Relaxed surfaces of IrPd2Te2As (Pnma)

Miller indices refer to the conventional cell with roughly a = 5.6 Å, b = 3.9 Å, c = 22.2 Å. A slab's termination, or an adsorbate's site, needn't be the most stable one. Unless it was free, the lattice is the bulk crystal's, which may come from another functional.

A (001) slab (4 As, 4 Ir, 8 Pd and 8 Te atoms), relaxed in r2SCAN with the first 13 atoms held:
24
Lattice="3.8788 0 0 0 5.6657 0 0 0 34.5925" pbc="T T F"
Ir 2.909 2.878 11.581
Te 0.97 4.54 12.492
Te 2.909 1.883 14.087
Pd 0.97 0.154 14.882
Pd 0.97 2.987 15.704
Te 2.909 4.715 16.499
Te 0.97 1.707 18.094
Ir 2.909 0.045 19.005
Pd 2.909 2.924 19.669
As 0.97 4.628 20.166
As 2.909 1.038 21.354
Pd 0.97 2.741 21.851
Ir 0.97 5.621 22.515
Te 2.909 1.3 7.073
Ir 0.97 2.773 8.275
Pd 0.97 5.6 8.572
As 2.909 3.942 9.209
As 0.97 1.789 10.473
Pd 2.909 0.125 10.882
Te 2.909 3.964 23.423
Te 0.97 0.979 25.01
Pd 2.909 2.604 25.846
Pd 2.909 5.386 26.347
Te 0.97 3.811 27.402
